Relaxed structures: Fd-3m ZnGa2O4(111) on 6H SiC(0001)B

2 cells of ZnGa2O4(111) on 8 of SiC(0001)B, with [1-10] along [11-20]; the film is strained by +4.5% and +4.5% in the plane and −2.8% along its normal. The learned potential PET-MAD placed the film on the substrate, for up to three pairs of terminations. DFT then relaxed up to 6 Å on each side of the interface, with the rest of the substrate held and the rest of the film rigid, and the same atoms of each slab alone.

The interface (72 C, 32 Ga, 64 O, 72 Si and 16 Zn atoms), relaxed in r2SCAN+rVV10:
256
Lattice="6.1485 0 0 0 10.6495 0 0 0 53.76" pbc="T T F"
Si 0.003 1.832 6.764
Si 1.49 4.412 6.765
Si 4.657 4.412 6.763
Si 3.077 7.157 6.764
Si 1.583 9.737 6.763
Si 4.564 9.737 6.765
C 6.148 0.001 6.987
C 1.524 2.672 7.016
C 4.631 2.674 7.018
C 3.073 5.326 6.987
C 6.148 5.307 7.016
C 1.556 7.999 7.018
C 4.599 7.997 7.016
C 3.073 10.631 7.016
Si 3.074 0.032 8.879
Si 1.565 2.648 8.878
Si 4.585 2.648 8.879
Si -0.001 5.357 8.879
Si 1.511 7.972 8.879
Si 4.639 7.972 8.878
Si 0 0.001 8.99
Si 3.074 5.326 8.99
C 0 1.78 9.525
C 3.074 1.776 9.544
C 1.532 4.436 9.524
C 4.616 4.436 9.525
C 0 7.101 9.544
C 3.074 7.105 9.525
C 1.541 9.76 9.525
C 4.606 9.761 9.524
Si 0 1.775 11.425
Si 3.074 1.775 11.425
Si 1.537 4.437 11.425
Si 4.611 4.437 11.425
Si 0 7.1 11.425
Si 3.074 7.1 11.425
Si 1.537 9.762 11.425
Si 4.611 9.762 11.425
C 1.537 0.887 12.051
C 4.611 0.887 12.051
C 0 3.55 12.051
C 3.074 3.55 12.051
C 1.537 6.212 12.051
C 4.611 6.212 12.051
C 0 8.875 12.051
C 3.074 8.875 12.051
Si 1.537 0.887 13.937
Si 4.611 0.887 13.937
Si 0 3.55 13.937
Si 3.074 3.55 13.937
Si 1.537 6.212 13.937
Si 4.611 6.212 13.937
Si 0 8.875 13.937
Si 3.074 8.875 13.937
C 0 0 14.561
C 3.074 0 14.561
C 1.537 2.662 14.561
C 4.611 2.662 14.561
C 0 5.325 14.561
C 3.074 5.325 14.561
C 1.537 7.987 14.561
C 4.611 7.987 14.561
Si 0 0 16.452
Si 3.074 0 16.452
Si 1.537 2.662 16.452
Si 4.611 2.662 16.452
Si 0 5.325 16.452
Si 3.074 5.325 16.452
Si 1.537 7.987 16.452
Si 4.611 7.987 16.452
C 1.537 0.887 17.083
C 4.611 0.887 17.083
C 0 3.55 17.083
C 3.074 3.55 17.083
C 1.537 6.212 17.083
C 4.611 6.212 17.083
C 0 8.875 17.083
C 3.074 8.875 17.083
Si 1.537 0.887 18.968
Si 4.611 0.887 18.968
Si 0 3.55 18.968
Si 3.074 3.55 18.968
Si 1.537 6.212 18.968
Si 4.611 6.212 18.968
Si 0 8.875 18.968
Si 3.074 8.875 18.968
C 0 1.775 19.594
C 3.074 1.775 19.594
C 1.537 4.437 19.594
C 4.611 4.437 19.594
C 0 7.1 19.594
C 3.074 7.1 19.594
C 1.537 9.762 19.594
C 4.611 9.762 19.594
Si 0 1.775 21.48
Si 3.074 1.775 21.48
Si 1.537 4.437 21.48
Si 4.611 4.437 21.48
Si 0 7.1 21.48
Si 3.074 7.1 21.48
Si 1.537 9.762 21.48
Si 4.611 9.762 21.48
C 0 0 22.104
C 3.074 0 22.104
C 1.537 2.662 22.104
C 4.611 2.662 22.104
C 0 5.325 22.104
C 3.074 5.325 22.104
C 1.537 7.987 22.104
C 4.611 7.987 22.104
Si 3.079 0.02 23.997
Si 6.145 0.019 24.002
Si 1.545 2.673 24.048
Si 4.608 2.67 24.024
Si 0.004 5.31 24.003
Si 3.074 5.306 24.01
Si 1.538 7.994 23.98
Si 4.613 7.971 23.96
C 4.624 4.442 24.648
C -0.001 7.102 24.571
C 3.079 7.101 24.572
C 4.612 9.723 24.612
C 1.539 9.78 24.591
C 3.088 1.77 24.658
C 6.141 1.786 24.675
C 1.529 4.462 24.693
Si 3.119 7.081 26.423
Si 6.111 7.073 26.422
Si 4.61 9.692 26.472
Si 1.544 9.864 26.45
Si 0.004 1.753 26.599
Si 3.084 1.815 26.612
Si 4.561 4.442 26.582
Si 1.604 4.472 26.66
C 4.617 0.784 27.129
C 4.617 6.25 27.084
C 0.092 8.839 27.145
C 2.987 8.838 27.146
C 1.549 0.909 27.151
C 3.091 3.561 27.159
C 6.144 3.579 27.232
C 1.542 6.364 27.15
Si 1.534 7.999 28.125
Ga 4.656 10.323 28.804
Si 6.137 3.699 29.034
Zn 1.622 1.065 29.134
Zn 4.529 6.461 29.06
O 6.146 5.185 29.84
O 1.508 8.116 29.803
O 1.276 3.009 29.915
O 4.831 2.981 29.926
O 4.632 8.572 29.904
O 6.072 0.217 30.027
O 3.275 0.263 30.046
O 3.09 5.599 30.083
Ga 3.252 3.902 30.814
Ga 1.702 6.469 30.983
Ga 0.013 9.149 31.008
Ga 4.727 1.216 31.091
Ga 3.229 9.237 31.11
Ga 0.17 3.897 31.449
O 3.283 2.255 32.007
O 0.242 7.446 32.027
O 1.65 4.795 32.097
O 2.971 7.553 32.107
O 1.587 9.836 32.061
O 4.691 10.086 32.119
O 6.035 2.155 32.24
O 4.68 4.55 32.193
Zn 1.612 1.16 32.685
Zn 4.65 6.525 32.682
Ga 1.569 8.284 33.342
Ga 4.571 2.974 33.387
Zn 1.576 4.766 34.093
Zn 4.641 10.069 34.079
O 4.638 1.381 34.575
O 3.254 3.777 34.575
O 6.014 3.773 34.572
O 1.564 6.705 34.575
O 0.18 9.102 34.575
O 2.94 9.098 34.572
O 1.564 1.204 34.658
O 4.638 6.528 34.658
Ga 0.023 2.088 35.68
Ga 3.098 2.09 35.678
Ga 4.637 4.752 35.679
Ga 0.023 7.415 35.678
Ga 3.097 7.413 35.68
Ga 1.563 10.077 35.679
O 4.634 2.975 36.698
O 1.559 8.299 36.698
O 0.184 0.405 36.784
O 2.943 0.401 36.783
O 1.559 2.798 36.783
O 3.258 5.73 36.784
O 6.017 5.726 36.783
O 4.633 8.123 36.783
Zn 1.562 4.753 37.368
Zn 4.637 10.077 37.368
Ga 1.562 1.202 38.015
Ga 4.636 6.527 38.015
Zn 4.636 2.977 38.661
Zn 1.562 8.301 38.661
O 0.18 2.002 39.248
O 2.94 1.998 39.245
O 4.638 4.931 39.248
O 3.254 7.327 39.248
O 6.014 7.323 39.245
O 1.564 10.255 39.248
O 1.564 4.753 39.331
O 4.638 10.078 39.331
Ga 0.023 0.315 40.351
Ga 3.097 0.313 40.352
Ga 1.563 2.978 40.352
Ga 0.023 5.638 40.352
Ga 3.098 5.64 40.351
Ga 4.637 8.302 40.352
O 1.56 1.2 41.371
O 4.634 6.524 41.371
O 4.633 1.023 41.456
O 0.184 3.955 41.457
O 2.943 3.951 41.456
O 1.559 6.348 41.456
O 3.258 9.28 41.457
O 6.017 9.276 41.456
Zn 4.637 2.991 42.12
Zn 1.563 8.286 42.065
Ga 1.562 4.691 42.701
Ga 4.636 10.138 42.677
Zn 1.564 1.262 43.32
Zn 4.636 6.468 43.298
O 3.215 0.197 43.878
O 6.06 0.198 43.873
O 1.561 3.164 43.92
O 0.166 5.588 43.868
O 2.955 5.589 43.868
O 4.636 8.423 43.927
O 4.637 2.953 44.058
O 1.561 8.279 44.181
Ga 1.558 6.379 44.91
Ga 3.19 9.271 44.98
Ga 6.086 9.271 44.973
Ga 4.636 1.262 45.222
Ga 0.015 3.815 45.182
Ga 3.108 3.817 45.181
O 4.636 4.649 46.043
O 1.561 4.798 45.978
O 4.641 10.078 45.972
O 3.189 2.124 46.101
O 6.084 2.122 46.103
Zn 1.564 1.306 46.337
O 0.088 7.528 46.334
O 3.045 7.537 46.333
O 1.566 9.947 46.276
Zn 4.635 6.43 46.37
Ga 1.564 8.292 46.995

The strained slab of Fd-3m ZnGa2O4(111) alone (32 Ga, 64 O and 16 Zn atoms), relaxed in r2SCAN+rVV10:
112
Lattice="6.1485 0 0 0 10.6495 0 0 0 32" pbc="T T F"
Ga 4.565 3.002 7.017
O 4.57 1.352 7.75
O 3.086 3.758 7.675
O 6.037 3.77 7.68
Zn 1.492 4.851 7.657
Zn 4.568 10.002 7.71
O 0.041 9.173 7.927
O 2.946 9.173 7.926
O 1.489 1.216 8.04
O 4.568 6.495 8.028
O 1.493 6.636 7.974
Ga 3.021 7.471 8.839
Ga 6.115 7.471 8.84
Ga 1.494 10.033 8.806
Ga 0.042 2.024 9.044
Ga 2.936 2.027 9.043
Ga 4.571 4.919 9.108
O 4.564 3.023 9.842
O 1.493 8.338 9.958
O 0.072 0.449 10.143
O 2.911 0.45 10.141
O 1.49 2.876 10.086
O 3.174 5.712 10.145
O 5.963 5.716 10.145
O 4.566 8.128 10.098
Zn 1.493 4.831 10.72
Zn 4.565 10.032 10.7
Ga 1.491 1.161 11.346
Ga 4.565 6.605 11.322
Zn 1.491 8.307 11.901
Zn 4.565 3.01 11.957
O 0.111 2.021 12.56
O 2.87 2.017 12.558
O 1.495 4.772 12.643
O 4.569 4.949 12.561
O 3.185 7.346 12.56
O 5.945 7.342 12.558
O 4.569 10.097 12.643
O 1.495 10.274 12.561
Ga 3.028 0.332 13.665
Ga 6.103 0.334 13.664
Ga 1.494 2.997 13.664
Ga 3.028 5.659 13.664
Ga 6.102 5.657 13.665
Ga 4.568 8.321 13.664
O 1.49 1.219 14.684
O 4.564 6.543 14.684
O 4.564 1.042 14.768
O 0.115 3.974 14.77
O 2.873 3.97 14.769
O 1.489 6.367 14.768
O 3.189 9.299 14.77
O 5.948 9.295 14.769
Zn 4.567 2.997 15.353
Zn 1.493 8.321 15.353
Ga 1.492 4.771 16.001
Ga 4.567 10.095 16.001
Zn 1.492 1.221 16.646
Zn 4.566 6.545 16.646
O 3.185 0.246 17.233
O 5.945 0.242 17.23
O 1.495 3.175 17.233
O 0.111 5.571 17.233
O 2.87 5.567 17.23
O 4.569 8.499 17.233
O 4.569 2.998 17.316
O 1.495 8.322 17.316
Ga 4.568 1.222 18.337
Ga 3.028 3.882 18.338
Ga 6.103 3.884 18.337
Ga 1.494 6.546 18.337
Ga 3.028 9.209 18.337
Ga 6.102 9.207 18.338
O 3.189 2.199 19.442
O 5.948 2.195 19.442
O 4.564 4.592 19.441
O 1.49 4.769 19.357
O 0.115 7.524 19.442
O 2.873 7.52 19.442
O 1.489 9.917 19.441
O 4.564 10.093 19.357
Zn 1.494 1.206 20.051
Zn 4.568 6.56 20.105
Ga 4.567 3.057 20.662
Ga 1.493 8.26 20.686
Zn 1.495 4.831 21.305
Zn 4.566 10.037 21.283
O 4.566 1.342 21.912
O 3.145 3.765 21.863
O 5.991 3.766 21.858
O 1.492 6.733 21.906
O 0.097 9.157 21.854
O 2.886 9.158 21.853
O 4.568 6.522 22.044
O 1.492 1.198 22.167
Ga 1.489 9.948 22.896
Ga 3.12 2.191 22.966
Ga 6.017 2.191 22.959
Ga 4.567 4.83 23.207
Ga 3.038 7.386 23.166
Ga 6.094 7.384 23.167
O 4.572 2.997 23.958
O 4.567 8.217 24.028
O 1.492 8.367 23.963
O 3.119 5.693 24.087
O 6.014 5.691 24.088
O 0.019 0.447 24.319
O 2.976 0.457 24.318
O 1.497 2.866 24.261
Zn 1.494 4.875 24.322
Zn 4.566 9.999 24.355
Ga 1.495 1.211 24.98

The interface (72 C, 32 Ga, 64 O, 72 Si and 16 Zn atoms), relaxed in r2SCAN+rVV10:
256
Lattice="6.1485 0 0 0 10.6495 0 0 0 53.76" pbc="T T F"
Si 1.538 0.93 6.743
Si 0.037 3.525 6.743
Si 3.036 3.524 6.743
Si 4.613 6.254 6.743
Si 3.112 8.85 6.743
Si 6.11 8.849 6.743
C 0.026 1.786 7.029
C 3.053 1.784 7.025
C 1.537 4.404 7.028
C 4.61 4.434 6.99
C 3.1 7.111 7.029
C 6.127 7.109 7.025
C 4.611 9.728 7.028
C 1.536 9.758 6.99
Si 3.081 1.769 8.909
Si 6.143 1.771 8.911
Si 1.538 4.443 8.909
Si 0.007 7.094 8.909
Si 3.068 7.096 8.911
Si 4.612 9.768 8.909
Si 4.611 4.436 9.001
Si 1.537 9.761 9.001
C 3.078 0 9.543
C 6.144 0.002 9.544
C 4.61 2.658 9.543
C 0.003 5.325 9.543
C 3.07 5.327 9.544
C 1.536 7.982 9.543
C 1.538 2.662 9.562
C 4.612 7.986 9.562
Si 0 0 11.448
Si 3.074 0 11.448
Si 1.537 2.662 11.448
Si 4.611 2.662 11.448
Si 0 5.325 11.448
Si 3.074 5.325 11.448
Si 1.537 7.987 11.448
Si 4.611 7.987 11.448
C 0 1.775 12.079
C 3.074 1.775 12.079
C 1.537 4.437 12.079
C 4.611 4.437 12.079
C 0 7.1 12.079
C 3.074 7.1 12.079
C 1.537 9.762 12.079
C 4.611 9.762 12.079
Si 0 1.775 13.964
Si 3.074 1.775 13.964
Si 1.537 4.437 13.964
Si 4.611 4.437 13.964
Si 0 7.1 13.964
Si 3.074 7.1 13.964
Si 1.537 9.762 13.964
Si 4.611 9.762 13.964
C 1.537 0.887 14.59
C 4.611 0.887 14.59
C 0 3.55 14.59
C 3.074 3.55 14.59
C 1.537 6.212 14.59
C 4.611 6.212 14.59
C 0 8.875 14.59
C 3.074 8.875 14.59
Si 1.537 0.887 16.476
Si 4.611 0.887 16.476
Si 0 3.55 16.476
Si 3.074 3.55 16.476
Si 1.537 6.212 16.476
Si 4.611 6.212 16.476
Si 0 8.875 16.476
Si 3.074 8.875 16.476
C 0 0 17.1
C 3.074 0 17.1
C 1.537 2.662 17.1
C 4.611 2.662 17.1
C 0 5.325 17.1
C 3.074 5.325 17.1
C 1.537 7.987 17.1
C 4.611 7.987 17.1
Si 0 0 18.991
Si 3.074 0 18.991
Si 1.537 2.662 18.991
Si 4.611 2.662 18.991
Si 0 5.325 18.991
Si 3.074 5.325 18.991
Si 1.537 7.987 18.991
Si 4.611 7.987 18.991
C 1.537 0.887 19.622
C 4.611 0.887 19.622
C 0 3.55 19.622
C 3.074 3.55 19.622
C 1.537 6.212 19.622
C 4.611 6.212 19.622
C 0 8.875 19.622
C 3.074 8.875 19.622
Si 1.537 0.887 21.507
Si 4.611 0.887 21.507
Si 0 3.55 21.507
Si 3.074 3.55 21.507
Si 1.537 6.212 21.507
Si 4.611 6.212 21.507
Si 0 8.875 21.507
Si 3.074 8.875 21.507
C 0 1.775 22.133
C 3.074 1.775 22.133
C 1.537 4.437 22.133
C 4.611 4.437 22.133
C 0 7.1 22.133
C 3.074 7.1 22.133
C 1.537 9.762 22.133
C 4.611 9.762 22.133
Si 0.006 1.771 23.999
Si 3.067 1.771 23.999
Si 4.614 4.449 24.044
Si 1.531 4.467 24.03
Si 1.539 9.747 24.015
Si 4.606 9.746 24.001
Si 3.071 7.116 24.054
Si 6.147 7.105 24.072
C 3.075 0.003 24.588
C 4.61 2.627 24.631
C 1.537 2.68 24.602
C 6.144 10.648 24.586
C 3.079 5.338 24.689
C 6.14 5.32 24.674
C 1.546 8.011 24.709
C 4.598 7.998 24.668
Si 3.111 10.623 26.443
Si 6.104 10.63 26.442
Si 4.613 2.596 26.493
Si 1.532 2.764 26.466
Si 3.068 5.306 26.618
Si 6.143 5.366 26.632
Si 4.661 7.998 26.606
Si 1.473 8.025 26.679
C 4.606 9.803 27.115
C 0.087 1.74 27.17
C 2.983 1.741 27.171
C 4.606 4.34 27.155
C 1.527 4.458 27.177
C 6.133 7.114 27.178
C 1.532 9.914 27.178
C 3.079 7.132 27.258
Si 1.54 0.902 28.146
Ga 4.569 3.221 28.825
Si 3.085 7.253 29.058
Zn 4.696 10.022 29.089
Zn 1.456 4.614 29.159
O 1.566 1.017 29.824
O 4.594 1.468 29.927
O 4.392 6.535 29.949
O 1.799 6.559 29.937
O 3.073 8.738 29.866
O 3.154 3.765 30.049
O 5.95 3.81 30.066
O 6.134 9.149 30.106
Ga 5.971 7.454 30.84
Ga 3.065 2.049 31.031
Ga 1.38 10.016 31.002
Ga 5.998 2.135 31.131
Ga 4.5 4.765 31.112
Ga 2.905 7.445 31.474
O 2.836 0.345 32.047
O 5.942 5.803 32.028
O 0.108 0.451 32.128
O 1.491 2.735 32.083
O 4.534 2.985 32.14
O 1.423 8.342 32.12
O 4.544 8.099 32.217
O 3.191 5.704 32.263
Zn 1.465 4.708 32.707
Zn 4.577 10.075 32.704
Ga 1.507 1.182 33.364
Ga 4.654 6.521 33.409
Zn 4.583 2.967 34.1
Zn 1.499 8.314 34.116
O 0.136 2 34.597
O 2.895 1.996 34.594
O 4.594 4.928 34.597
O 3.21 7.325 34.597
O 5.97 7.321 34.594
O 1.52 10.253 34.597
O 1.52 4.751 34.68
O 4.594 10.076 34.68
Ga 3.053 0.311 35.702
Ga 6.128 0.313 35.7
Ga 1.519 2.975 35.701
Ga 3.053 5.638 35.7
Ga 6.127 5.636 35.702
Ga 4.593 8.3 35.701
O 1.515 1.198 36.72
O 4.59 6.522 36.72
O 4.588 1.021 36.805
O 2.898 3.949 36.805
O 0.14 3.953 36.806
O 1.514 6.346 36.805
O 3.214 9.277 36.806
O 5.973 9.274 36.805
Zn 4.592 2.975 37.39
Zn 1.518 8.3 37.39
Ga 1.517 4.75 38.037
Ga 4.592 10.074 38.037
Zn 1.517 1.2 38.682
Zn 4.591 6.524 38.682
O 3.21 0.225 39.27
O 5.97 0.221 39.267
O 1.52 3.153 39.27
O 0.136 5.55 39.27
O 2.895 5.546 39.267
O 4.594 8.478 39.27
O 4.594 2.977 39.353
O 1.52 8.301 39.353
Ga 4.593 1.2 40.373
Ga 3.053 3.861 40.374
Ga 6.128 3.863 40.373
Ga 1.519 6.525 40.373
Ga 3.053 9.188 40.373
Ga 6.127 9.186 40.374
O 1.515 4.747 41.393
O 4.59 10.072 41.393
O 3.214 2.178 41.479
O 5.973 2.174 41.478
O 4.588 4.571 41.477
O 0.14 7.503 41.479
O 2.898 7.499 41.478
O 1.514 9.896 41.477
Zn 1.519 1.185 42.087
Zn 4.593 6.539 42.142
Ga 4.592 3.036 42.699
Ga 1.518 8.239 42.723
Zn 1.52 4.81 43.342
Zn 4.591 10.016 43.319
O 4.591 1.321 43.949
O 3.17 3.744 43.9
O 6.016 3.745 43.895
O 1.517 6.712 43.942
O 0.122 9.136 43.89
O 2.911 9.137 43.889
O 4.593 6.501 44.08
O 1.517 1.177 44.203
Ga 1.514 9.927 44.932
Ga 3.146 2.169 45.002
Ga 6.042 2.17 44.995
Ga 4.592 4.809 45.244
Ga 3.063 7.365 45.203
Ga 6.119 7.363 45.203
O 4.597 2.976 45.994
O 1.517 8.345 46
O 3.144 5.672 46.123
O 6.039 5.67 46.125
O 4.592 8.196 46.065
O 1.522 2.845 46.298
O 0.044 0.426 46.355
O 3.001 0.435 46.355
Zn 1.519 4.854 46.358
Zn 4.591 9.978 46.392
Ga 1.52 1.19 47.017
